Relaxed structures from a DFT study of NO adsorbed on bare W(110)

They can include metastable forms and reference structures, such as a clean host or a free molecule. Learned potentials proposed many of the starting structures, and made any amorphous part.

A slab (NOW64), relaxed in r2SCAN+rVV10 with the first 32 atoms held:
66
Lattice="10.9511 0 0 -3.6504 10.3248 0 0 0 24" pbc="T T F"
W 0.913 1.291 5
W 3.65 1.291 5
W 6.388 1.291 5
W 9.126 1.291 5
W 0 3.872 5
W 2.738 3.872 5
W 5.476 3.872 5
W 8.213 3.872 5
W -0.913 6.453 5
W 1.825 6.453 5
W 4.563 6.453 5
W 7.301 6.453 5
W -1.825 9.034 5
W 0.913 9.034 5
W 3.65 9.034 5
W 6.388 9.034 5
W 0 0 7.235
W 2.738 0 7.235
W 5.476 0 7.235
W 8.213 0 7.235
W -0.913 2.581 7.235
W 1.825 2.581 7.235
W 4.563 2.581 7.235
W 7.301 2.581 7.235
W -1.825 5.162 7.235
W 0.913 5.162 7.235
W 3.65 5.162 7.235
W 6.388 5.162 7.235
W -2.738 7.744 7.235
W 0 7.744 7.235
W 2.738 7.744 7.235
W 5.476 7.744 7.235
W 0.908 1.291 9.478
W 3.628 1.28 9.452
W 6.381 1.291 9.488
W 9.124 1.293 9.472
W -0.002 3.872 9.472
W 2.742 3.864 9.488
W 5.474 3.869 9.488
W 8.195 3.882 9.496
W 1.829 6.45 9.475
W 4.576 6.447 9.487
W -0.911 6.452 9.477
W 7.308 6.469 9.452
W -1.826 9.034 9.481
W 0.913 9.033 9.48
W 3.652 9.035 9.469
W 6.385 9.037 9.476
W 0.001 0.004 11.639
W 2.738 0.012 11.629
W 1.831 2.584 11.644
W 10.036 2.58 11.64
W 0.908 5.164 11.64
W 3.581 5.211 11.648
W 9.123 5.163 11.623
W -0.009 7.747 11.635
W 8.204 7.746 11.624
W 2.745 7.752 11.643
W 5.475 7.752 11.631
W 1.829 10.305 11.621
W 4.559 10.322 11.642
W 7.357 2.534 11.701
W 4.548 2.596 11.698
W 6.38 5.18 11.777
N 5.954 3.339 12.94
O 5.992 4.614 13.614

A slab (NOW64), relaxed in r2SCAN+rVV10 with the first 32 atoms held:
66
Lattice="10.9511 0 0 -3.6504 10.3248 0 0 0 24" pbc="T T F"
W 0.913 1.291 5
W 3.65 1.291 5
W 6.388 1.291 5
W 9.126 1.291 5
W 0 3.872 5
W 2.738 3.872 5
W 5.476 3.872 5
W 8.213 3.872 5
W -0.913 6.453 5
W 1.825 6.453 5
W 4.563 6.453 5
W 7.301 6.453 5
W -1.825 9.034 5
W 0.913 9.034 5
W 3.65 9.034 5
W 6.388 9.034 5
W 0 0 7.235
W 2.738 0 7.235
W 5.476 0 7.235
W 8.213 0 7.235
W -0.913 2.581 7.235
W 1.825 2.581 7.235
W 4.563 2.581 7.235
W 7.301 2.581 7.235
W -1.825 5.162 7.235
W 0.913 5.162 7.235
W 3.65 5.162 7.235
W 6.388 5.162 7.235
W -2.738 7.744 7.235
W 0 7.744 7.235
W 2.738 7.744 7.235
W 5.476 7.744 7.235
W 0.918 1.277 9.47
W 3.645 1.289 9.493
W 6.393 1.292 9.477
W 9.13 1.292 9.477
W -0.004 3.87 9.479
W 2.742 3.866 9.495
W 5.479 3.876 9.48
W 8.214 3.872 9.475
W 1.833 6.449 9.481
W 7.304 6.449 9.481
W -0.913 6.455 9.473
W 4.578 6.455 9.461
W -1.822 9.028 9.466
W 0.906 9.034 9.477
W 3.654 9.032 9.474
W 6.392 9.033 9.482
W 0.015 0 11.62
W -0.913 2.581 11.619
W 7.3 2.574 11.648
W 6.391 5.142 11.646
W 9.105 5.165 11.645
W -2.726 7.748 11.642
W 2.745 7.74 11.617
W 5.489 7.718 11.63
W -0.004 7.773 11.636
W 1.909 10.271 11.628
W 4.581 10.317 11.64
W 2.744 0.01 11.704
W 4.645 2.507 11.683
W 1.792 2.631 11.733
W 3.634 5.138 11.71
W 0.835 5.208 11.678
N 2.23 4.284 12.788
O 3.225 1.63 12.852

A slab (NOW64), relaxed in r2SCAN+rVV10 with the first 32 atoms held:
66
Lattice="10.9511 0 0 -3.6504 10.3248 0 0 0 24" pbc="T T F"
W 0.913 1.291 5
W 3.65 1.291 5
W 6.388 1.291 5
W 9.126 1.291 5
W 0 3.872 5
W 2.738 3.872 5
W 5.476 3.872 5
W 8.213 3.872 5
W -0.913 6.453 5
W 1.825 6.453 5
W 4.563 6.453 5
W 7.301 6.453 5
W -1.825 9.034 5
W 0.913 9.034 5
W 3.65 9.034 5
W 6.388 9.034 5
W 0 0 7.235
W 2.738 0 7.235
W 5.476 0 7.235
W 8.213 0 7.235
W -0.913 2.581 7.235
W 1.825 2.581 7.235
W 4.563 2.581 7.235
W 7.301 2.581 7.235
W -1.825 5.162 7.235
W 0.913 5.162 7.235
W 3.65 5.162 7.235
W 6.388 5.162 7.235
W -2.738 7.744 7.235
W 0 7.744 7.235
W 2.738 7.744 7.235
W 5.476 7.744 7.235
W 0.909 1.294 9.481
W 3.635 1.289 9.461
W 6.381 1.295 9.481
W 9.126 1.289 9.473
W -0.001 3.872 9.475
W 2.734 3.868 9.481
W 5.471 3.877 9.495
W 8.217 3.874 9.479
W -0.916 6.452 9.476
W 1.82 6.452 9.477
W 4.568 6.454 9.493
W 7.295 6.467 9.47
W -1.83 9.036 9.482
W 0.909 9.037 9.474
W 3.657 9.035 9.477
W 6.385 9.041 9.466
W 2.724 0.026 11.63
W 5.468 0.003 11.617
W -0.892 2.579 11.645
W 1.821 2.602 11.645
W -1.825 5.163 11.619
W 0.913 5.17 11.648
W 8.199 7.744 11.62
W -0.019 7.751 11.64
W 2.652 7.797 11.628
W 4.567 10.295 11.637
W 7.289 10.321 11.642
W 7.378 2.536 11.678
W 4.579 2.606 11.71
W 6.422 5.113 11.733
W 3.569 5.237 11.683
W 5.469 7.734 11.703
N 5.983 3.46 12.788
O 4.989 6.114 12.852

A slab (NOW64), relaxed in r2SCAN+rVV10 with the first 32 atoms held:
66
Lattice="10.9511 0 0 -3.6504 10.3248 0 0 0 24" pbc="T T F"
W 0.913 1.291 5
W 3.65 1.291 5
W 6.388 1.291 5
W 9.126 1.291 5
W 0 3.872 5
W 2.738 3.872 5
W 5.476 3.872 5
W 8.213 3.872 5
W -0.913 6.453 5
W 1.825 6.453 5
W 4.563 6.453 5
W 7.301 6.453 5
W -1.825 9.034 5
W 0.913 9.034 5
W 3.65 9.034 5
W 6.388 9.034 5
W 0 0 7.235
W 2.738 0 7.235
W 5.476 0 7.235
W 8.213 0 7.235
W -0.913 2.581 7.235
W 1.825 2.581 7.235
W 4.563 2.581 7.235
W 7.301 2.581 7.235
W -1.825 5.162 7.235
W 0.913 5.162 7.235
W 3.65 5.162 7.235
W 6.388 5.162 7.235
W -2.738 7.744 7.235
W 0 7.744 7.235
W 2.738 7.744 7.235
W 5.476 7.744 7.235
W 0.898 1.289 9.461
W 3.643 1.295 9.481
W 6.388 1.289 9.473
W 9.123 1.295 9.482
W -0.003 3.868 9.481
W 2.733 3.877 9.495
W 5.479 3.874 9.479
W 8.213 3.872 9.475
W -0.917 6.452 9.477
W 1.83 6.455 9.493
W 4.557 6.467 9.47
W 7.297 6.452 9.476
W -1.829 9.037 9.474
W 0.92 9.035 9.477
W 3.647 9.041 9.466
W 6.384 9.036 9.482
W 2.731 0.004 11.617
W 10.937 0.026 11.63
W -0.916 2.602 11.645
W 7.322 2.58 11.645
W -1.824 5.17 11.648
W 6.389 5.163 11.619
W 5.461 7.744 11.619
W -0.084 7.798 11.628
W 8.195 7.751 11.64
W 1.83 10.296 11.636
W 4.551 10.321 11.642
W 4.641 2.536 11.678
W 1.842 2.606 11.71
W 3.683 5.113 11.734
W 0.831 5.237 11.683
W 2.732 7.734 11.703
N 3.247 3.46 12.789
O 2.253 6.114 12.852

A slab (NOW64), relaxed in rev-vdW-DF2 with the first 32 atoms held:
66
Lattice="10.9873 0 0 -3.6624 10.3589 0 0 0 24.0792" pbc="T T F"
W 0.916 1.295 5.016
W 3.662 1.295 5.016
W 6.409 1.295 5.016
W 9.156 1.295 5.016
W 0 3.885 5.016
W 2.747 3.885 5.016
W 5.494 3.885 5.016
W 8.24 3.885 5.016
W -0.916 6.474 5.016
W 1.831 6.474 5.016
W 4.578 6.474 5.016
W 7.325 6.474 5.016
W -1.831 9.064 5.016
W 0.916 9.064 5.016
W 3.662 9.064 5.016
W 6.409 9.064 5.016
W 0 0 7.259
W 2.747 0 7.259
W 5.494 0 7.259
W 8.24 0 7.259
W -0.916 2.59 7.259
W 1.831 2.59 7.259
W 4.578 2.59 7.259
W 7.325 2.59 7.259
W -1.831 5.179 7.259
W 0.916 5.179 7.259
W 3.662 5.179 7.259
W 6.409 5.179 7.259
W -2.747 7.77 7.259
W 0 7.77 7.259
W 2.747 7.77 7.259
W 5.494 7.77 7.259
W 0.912 1.296 9.505
W 3.641 1.288 9.482
W 6.401 1.295 9.515
W 9.157 1.295 9.497
W -0.003 3.885 9.5
W 2.75 3.876 9.514
W 5.492 3.883 9.517
W 8.221 3.895 9.524
W -0.915 6.473 9.505
W 1.834 6.472 9.501
W 4.593 6.469 9.513
W 7.33 6.489 9.481
W -1.832 9.064 9.509
W 0.916 9.064 9.507
W 3.663 9.065 9.497
W 6.406 9.066 9.504
W 0.001 0.005 11.671
W 2.748 0.014 11.663
W 7.393 2.531 11.722
W -0.914 2.588 11.671
W 1.84 2.593 11.677
W 4.565 2.621 11.74
W -1.833 5.183 11.656
W 0.904 5.183 11.672
W 3.588 5.228 11.667
W -0.008 7.773 11.667
W 2.749 7.779 11.675
W 5.495 7.774 11.665
W 8.231 7.773 11.658
W 1.831 10.34 11.653
W 4.577 10.351 11.672
W 6.392 5.194 11.819
N 6 3.338 12.981
O 6.114 4.604 13.677

A slab (NOW64), relaxed in vdW-DF2 with the first 32 atoms held:
66
Lattice="11.2424 0 0 -3.7475 10.5994 0 0 0 24.6384" pbc="T T F"
W 0.937 1.325 5.133
W 3.747 1.325 5.133
W 6.558 1.325 5.133
W 9.369 1.325 5.133
W 0 3.975 5.133
W 2.811 3.975 5.133
W 5.622 3.975 5.133
W 8.431 3.975 5.133
W -0.937 6.625 5.133
W 1.873 6.625 5.133
W 4.684 6.625 5.133
W 7.495 6.625 5.133
W -1.874 9.274 5.133
W 0.937 9.274 5.133
W 3.747 9.274 5.133
W 6.558 9.274 5.133
W 0 0 7.427
W 2.811 0 7.427
W 5.622 0 7.427
W 8.431 0 7.427
W -0.937 2.65 7.427
W 1.873 2.65 7.427
W 4.684 2.65 7.427
W 7.495 2.65 7.427
W -1.874 5.299 7.427
W 0.937 5.299 7.427
W 3.747 5.299 7.427
W 6.558 5.299 7.427
W -2.811 7.95 7.427
W 0 7.95 7.427
W 2.811 7.95 7.427
W 5.622 7.95 7.427
W 0.936 1.327 9.728
W 3.748 1.319 9.742
W 6.567 1.317 9.725
W 9.367 1.333 9.731
W -0.001 3.973 9.728
W 2.803 3.981 9.723
W 5.626 3.973 9.734
W 8.406 4.004 9.739
W -0.925 6.617 9.732
W 1.882 6.623 9.73
W 4.719 6.6 9.743
W 7.505 6.634 9.706
W -1.87 9.279 9.735
W 0.934 9.256 9.71
W 3.739 9.273 9.732
W 6.553 9.281 9.72
W 1.852 2.651 11.949
W 4.587 2.709 11.95
W -1.852 5.285 11.93
W 3.72 5.313 11.937
W -2.803 7.939 11.903
W 0.017 7.943 11.937
W 2.814 7.969 11.947
W 5.627 7.953 11.933
W 4.774 10.537 11.938
W -0.943 10.591 11.924
W 5.632 0.023 12.013
W 11.239 -0.001 11.951
W 7.49 2.6 11.995
W 10.302 2.643 11.951
W 0.936 5.298 11.954
W 6.576 5.325 12.41
N 6.055 1.673 13.073
O 6.536 5.25 14.159

A slab (NOW64), relaxed in RPBE with the first 32 atoms held:
66
Lattice="11.0749 0 0 -3.6916 10.4415 0 0 0 24.2712" pbc="T T F"
W 0.923 1.306 5.057
W 3.691 1.306 5.057
W 6.46 1.306 5.057
W 9.229 1.306 5.057
W 0 3.916 5.057
W 2.769 3.916 5.057
W 5.538 3.916 5.057
W 8.306 3.916 5.057
W -0.923 6.526 5.057
W 1.846 6.526 5.057
W 4.615 6.526 5.057
W 7.383 6.526 5.057
W -1.846 9.136 5.057
W 0.923 9.136 5.057
W 3.691 9.136 5.057
W 6.46 9.136 5.057
W 0 0 7.317
W 2.769 0 7.317
W 5.538 0 7.317
W 8.306 0 7.317
W -0.923 2.61 7.317
W 1.846 2.61 7.317
W 4.615 2.61 7.317
W 7.384 2.61 7.317
W -1.846 5.22 7.317
W 0.923 5.22 7.317
W 3.691 5.22 7.317
W 6.46 5.22 7.317
W -2.769 7.831 7.317
W 0 7.831 7.317
W 2.769 7.831 7.317
W 5.538 7.831 7.317
W 0.92 1.306 9.583
W 3.671 1.297 9.56
W 6.452 1.305 9.594
W 9.229 1.306 9.576
W -0.003 3.916 9.578
W 2.773 3.906 9.593
W 5.536 3.913 9.598
W 8.286 3.927 9.604
W -0.922 6.525 9.583
W 1.848 6.524 9.579
W 4.63 6.519 9.592
W 7.388 6.54 9.56
W -1.846 9.137 9.587
W 0.923 9.136 9.586
W 3.693 9.137 9.575
W 6.457 9.138 9.582
W -1.846 5.223 11.747
W 8.296 7.834 11.749
W 1.847 10.421 11.746
W 0.002 0.004 11.763
W 2.771 0.015 11.755
W -0.922 2.608 11.763
W 1.857 2.614 11.769
W 4.607 2.642 11.837
W 7.446 2.554 11.819
W 0.913 5.224 11.765
W 3.614 5.269 11.758
W -0.009 7.835 11.759
W 2.771 7.841 11.767
W 5.539 7.833 11.757
W 4.613 10.435 11.764
W 6.445 5.231 11.929
N 6.051 3.358 13.092
O 6.174 4.637 13.794

A slab (NOW64), relaxed in rev-vdW-DF2 with the first 32 atoms held:
66
Lattice="10.9873 0 0 -3.6624 10.3589 0 0 0 24.0792" pbc="T T F"
W 0.916 1.295 5.016
W 3.662 1.295 5.016
W 6.409 1.295 5.016
W 9.156 1.295 5.016
W 0 3.885 5.016
W 2.747 3.885 5.016
W 5.494 3.885 5.016
W 8.24 3.885 5.016
W -0.916 6.474 5.016
W 1.831 6.474 5.016
W 4.578 6.474 5.016
W 7.325 6.474 5.016
W -1.831 9.064 5.016
W 0.916 9.064 5.016
W 3.662 9.064 5.016
W 6.409 9.064 5.016
W 0 0 7.259
W 2.747 0 7.259
W 5.494 0 7.259
W 8.24 0 7.259
W -0.916 2.59 7.259
W 1.831 2.59 7.259
W 4.578 2.59 7.259
W 7.325 2.59 7.259
W -1.831 5.179 7.259
W 0.916 5.179 7.259
W 3.662 5.179 7.259
W 6.409 5.179 7.259
W -2.747 7.77 7.259
W 0 7.77 7.259
W 2.747 7.77 7.259
W 5.494 7.77 7.259
W 0.909 1.296 9.508
W 3.657 1.279 9.483
W 6.406 1.297 9.521
W 9.145 1.305 9.498
W -0.003 3.885 9.505
W 2.747 3.882 9.511
W 5.495 3.887 9.497
W 8.232 3.893 9.518
W -0.913 6.473 9.509
W 1.827 6.475 9.493
W 4.581 6.474 9.519
W 7.342 6.482 9.476
W -1.831 9.063 9.507
W 0.923 9.056 9.515
W 3.66 9.064 9.515
W 6.407 9.07 9.511
W 0.015 0.005 11.656
W 2.743 0.001 11.671
W 8.225 0.004 11.735
W 5.412 0.063 11.672
W 7.383 2.515 11.691
W 1.811 2.598 11.651
W 4.567 2.608 11.731
W 10.05 2.587 11.674
W 0.911 5.196 11.671
W 3.594 5.203 11.691
W 6.395 5.176 11.726
W 9.152 5.18 11.677
W 5.564 7.744 11.663
W -2.741 7.766 11.662
W 0.022 7.774 11.679
W 2.752 7.779 11.734
N 5.096 4.174 12.819
O 4.196 8.694 12.891

A slab (NOW64), relaxed in vdW-DF2 with the first 32 atoms held:
66
Lattice="11.2424 0 0 -3.7475 10.5994 0 0 0 24.6384" pbc="T T F"
W 0.937 1.325 5.133
W 3.747 1.325 5.133
W 6.558 1.325 5.133
W 9.369 1.325 5.133
W 0 3.975 5.133
W 2.811 3.975 5.133
W 5.622 3.975 5.133
W 8.431 3.975 5.133
W -0.937 6.625 5.133
W 1.873 6.625 5.133
W 4.684 6.625 5.133
W 7.495 6.625 5.133
W -1.874 9.274 5.133
W 0.937 9.274 5.133
W 3.747 9.274 5.133
W 6.558 9.274 5.133
W 0 0 7.427
W 2.811 0 7.427
W 5.622 0 7.427
W 8.431 0 7.427
W -0.937 2.65 7.427
W 1.873 2.65 7.427
W 4.684 2.65 7.427
W 7.495 2.65 7.427
W -1.874 5.299 7.427
W 0.937 5.299 7.427
W 3.747 5.299 7.427
W 6.558 5.299 7.427
W -2.811 7.95 7.427
W 0 7.95 7.427
W 2.811 7.95 7.427
W 5.622 7.95 7.427
W 0.932 1.325 9.731
W 3.743 1.31 9.705
W 6.554 1.327 9.745
W 9.36 1.333 9.719
W -0.004 3.976 9.728
W 2.809 3.974 9.737
W 5.624 3.977 9.725
W 8.422 3.985 9.742
W -0.936 6.624 9.734
W 1.867 6.628 9.716
W 4.688 6.625 9.748
W 7.513 6.63 9.698
W -1.872 9.273 9.731
W 0.945 9.267 9.74
W 3.744 9.275 9.738
W 6.557 9.277 9.737
W 0.019 0.008 11.927
W 2.81 0.002 11.947
W 5.529 0.082 11.95
W 1.855 2.655 11.921
W 0.92 5.316 11.95
W -2.802 7.943 11.939
W 5.719 7.91 11.937
W 8.422 0.005 12.014
W 7.579 2.552 11.959
W 10.289 2.648 11.951
W 4.675 2.68 12.02
W 3.637 5.343 11.966
W 6.533 5.292 12.018
W 9.353 5.299 11.955
W 0.029 7.954 11.954
W 2.807 7.962 12.017
N 5.162 4.31 13.095
O 4.311 8.879 13.171

A slab (NOW64), relaxed in RPBE with the first 32 atoms held:
66
Lattice="11.0749 0 0 -3.6916 10.4415 0 0 0 24.2712" pbc="T T F"
W 0.923 1.306 5.057
W 3.691 1.306 5.057
W 6.46 1.306 5.057
W 9.229 1.306 5.057
W 0 3.916 5.057
W 2.769 3.916 5.057
W 5.538 3.916 5.057
W 8.306 3.916 5.057
W -0.923 6.526 5.057
W 1.846 6.526 5.057
W 4.615 6.526 5.057
W 7.383 6.526 5.057
W -1.846 9.136 5.057
W 0.923 9.136 5.057
W 3.691 9.136 5.057
W 6.46 9.136 5.057
W 0 0 7.317
W 2.769 0 7.317
W 5.538 0 7.317
W 8.306 0 7.317
W -0.923 2.61 7.317
W 1.846 2.61 7.317
W 4.615 2.61 7.317
W 7.384 2.61 7.317
W -1.846 5.22 7.317
W 0.923 5.22 7.317
W 3.691 5.22 7.317
W 6.46 5.22 7.317
W -2.769 7.831 7.317
W 0 7.831 7.317
W 2.769 7.831 7.317
W 5.538 7.831 7.317
W 0.917 1.306 9.586
W 3.685 1.289 9.56
W 6.457 1.308 9.6
W 9.218 1.315 9.576
W -0.003 3.917 9.583
W 2.769 3.913 9.59
W 5.538 3.918 9.576
W 8.297 3.924 9.597
W -0.921 6.525 9.588
W 1.843 6.526 9.573
W 4.618 6.526 9.599
W 7.4 6.535 9.555
W -1.846 9.135 9.585
W 0.93 9.128 9.594
W 3.69 9.136 9.593
W 6.457 9.142 9.59
W 0.016 0.007 11.746
W 1.825 2.618 11.742
W 2.766 0.001 11.762
W 8.294 0.002 11.83
W 5.453 0.068 11.763
W 7.445 2.532 11.784
W 4.602 2.634 11.829
W 10.128 2.609 11.766
W 0.921 5.236 11.763
W 3.626 5.24 11.785
W 6.438 5.217 11.823
W 9.222 5.221 11.768
W -2.766 7.828 11.753
W 0.024 7.837 11.77
W 2.779 7.839 11.828
W 5.603 7.809 11.759
N 5.156 4.192 12.929
O 4.228 8.766 13.002
